Relaxed structures from a DFT study of gaseous FeI3; name: iron triiodide

They can include metastable forms and fragments. An ion may have rearranged or come apart. Learned potentials proposed many of the starting structures.

The neutral form of FeI3 (1 Fe and 3 I atoms, sextet), relaxed in ωB97X-D3(BJ):
4
pbc="F F F"
Fe 0.002 0.003 0.001
I -0.585 1.168 -2.061
I -1.634 -0.183 1.802
I 2.217 -0.988 0.258

The cation of FeI3 (1 Fe and 3 I atoms, charge +1, quintet), relaxed in ωB97X-D3(BJ):
4
pbc="F F F"
Fe 0.558 -0.129 0.155
I -1.572 1.574 0.015
I -1.814 -0.885 -0.957
I 2.828 -0.56 0.787

The anion of FeI3 (1 Fe and 3 I atoms, charge -1, quintet), relaxed in ωB97X-D3(BJ):
4
pbc="F F F"
Fe 0.001 -0.004 -0.002
I -0.636 1.225 -2.146
I -1.694 -0.2 1.896
I 2.328 -1.021 0.252
